Relaxed crystal structures

SrSn2Bi (P4/mmm), relaxed in PBE:
{"group": "P4/mmm", "cell": {"a": 4.883, "c": 5.116}, "sites": [["Sr", "1a", 0, 0, 0], ["Bi", "1c", 0.5, 0.5, 0], ["Sn", "2e", 0, 0.5, 0.5]]}

SrSn3Sb4 (Pm-3m), relaxed in PBE:
{"group": "Pm-3m", "cell": {"a": 6.34}, "sites": [["Sr", "1a", 0, 0, 0], ["Sn", "3c", 0, 0.5, 0.5], ["Sb", "1b", 0.5, 0.5, 0.5], ["Sb", "3d", 0.5, 0, 0]]}

SrYSn6 (P4/mmm), relaxed in PBE:
{"group": "P4/mmm", "cell": {"a": 4.82, "c": 9.485}, "sites": [["Sr", "1a", 0, 0, 0], ["Y", "1b", 0, 0, 0.5], ["Sn", "1c", 0.5, 0.5, 0], ["Sn", "1d", 0.5, 0.5, 0.5], ["Sn", "4i", 0, 0.5, 0.2578]]}

BaSrSn6 (P-6m2), relaxed in r2SCAN:
{"group": "P-6m2", "cell": {"a": 7.265, "c": 5.43}, "sites": [["Sr", "1c", "1/3", "2/3", 0], ["Ba", "1f", "2/3", "1/3", 0.5], ["Sn", "3j", 0.8585, 0.1415, 0], ["Sn", "3k", 0.1424, 0.8576, 0.5]]}

SrIn3Sn2 (Cmmm), relaxed in r2SCAN:
{"group": "Cmmm", "cell": {"a": 4.987, "b": 13.11, "c": 5.155}, "sites": [["Sr", "2a", 0, 0, 0], ["In", "2c", 0.5, 0, 0.5], ["In", "4i", 0, 0.3198, 0], ["Sn", "4j", 0, 0.177, 0.5]]}

Sr2Sn3Bi3 (R-3m), relaxed in r2SCAN:
{"group": "R-3m", "cell": {"a": 7.022, "c": 17.176}, "sites": [["Sr", "3a", 0, 0, 0], ["Sr", "3b", 0, 0, 0.5], ["Sn", "9e", 0.5, 0, 0], ["Bi", "9d", 0.5, 0, 0.5]]}
